Relaxed crystal structures

WSeCl3 (C2/m), relaxed in r2SCAN+rVV10:
{"group": "C2/m", "cell": {"a": 11.689, "b": 6.794, "c": 8.028, "beta": 131.15}, "sites": [["W", "4g", 0, 0.2063, 0], ["Se", "4i", 0.22, 0, 0.1766], ["Cl", "4i", 0.3177, 0, 0.8529], ["Cl", "8j", 0.0364, 0.251, 0.3147]]}

WSeBr3 (C2/m), relaxed in r2SCAN+rVV10:
{"group": "C2/m", "cell": {"a": 11.972, "b": 7.042, "c": 8.394, "beta": 130.74}, "sites": [["W", "4g", 0, 0.2004, 0], ["Se", "4i", 0.2128, 0, 0.1646], ["Br", "4i", 0.31, 0, 0.8535], ["Br", "8j", 0.0399, 0.2486, 0.3224]]}

MoSeCl3 (C2/m), relaxed in r2SCAN+rVV10:
{"group": "C2/m", "cell": {"a": 11.472, "b": 6.806, "c": 7.963, "beta": 130.9}, "sites": [["Mo", "4g", 0, 0.207, 0], ["Se", "4i", 0.2207, 0, 0.1728], ["Cl", "4i", 0.3126, 0, 0.8538], ["Cl", "8j", 0.0395, 0.2502, 0.3195]]}

WCl4 (C2/m), relaxed in r2SCAN+rVV10:
{"group": "C2/m", "cell": {"a": 11.728, "b": 6.435, "c": 8.113, "beta": 131.34}, "sites": [["W", "4g", 0, 0.204, 0], ["Cl", "4i", 0.2211, 0, 0.1848], ["Cl", "4i", 0.3156, 0, 0.8455], ["Cl", "8j", 0.0288, 0.2384, 0.3068]]}

WSeICl2 (Immm), relaxed in r2SCAN+rVV10:
{"group": "Immm", "cell": {"a": 7.22, "b": 7.78, "c": 9.509}, "sites": [["W", "4e", 0.1931, 0, 0], ["Se", "4i", 0, 0, 0.2077], ["I", "4j", 0.5, 0, 0.2038], ["Cl", "8n", 0.2458, 0.2892, 0]]}

W3Se4Br4 (P3m1), relaxed in r2SCAN+rVV10:
{"group": "P3m1", "cell": {"a": 6.982, "c": 6.175}, "sites": [["W", "3d", 0.1319, 0.8681, 0.5], ["Se", "1a", 0, 0, 0.8066], ["Se", "3d", 0.83, 0.17, 0.2518], ["Br", "1b", "1/3", "2/3", 0.2882], ["Br", "3d", 0.4979, 0.5021, 0.7394]]}

Mo3Se4Cl4 (P3m1), relaxed in r2SCAN+rVV10:
{"group": "P3m1", "cell": {"a": 6.789, "c": 5.995}, "sites": [["Mo", "3d", 0.137, 0.863, 0.5], ["Se", "1a", 0, 0, 0.8096], ["Se", "3d", 0.8287, 0.1713, 0.2429], ["Cl", "1b", "1/3", "2/3", 0.2918], ["Cl", "3d", 0.4952, 0.5048, 0.7294]]}

W3Se4Br2Cl2 (Cm), relaxed in r2SCAN+rVV10:
{"group": "Cm", "cell": {"a": 11.962, "b": 6.842, "c": 6.147, "beta": 90.27}, "sites": [["W", "2a", 0.1325, 0, 0.5], ["W", "4b", 0.9331, 0.2026, 0.5005], ["Se", "2a", 0.0005, 0, 0.8075], ["Se", "2a", 0.8288, 0, 0.2507], ["Se", "4b", 0.0844, 0.2586, 0.2484], ["Cl", "2a", 0.3317, 0, 0.3076], ["Cl", "2a", 0.494, 0, 0.7214], ["Br", "4b", 0.251, 0.2483, 0.7443]]}
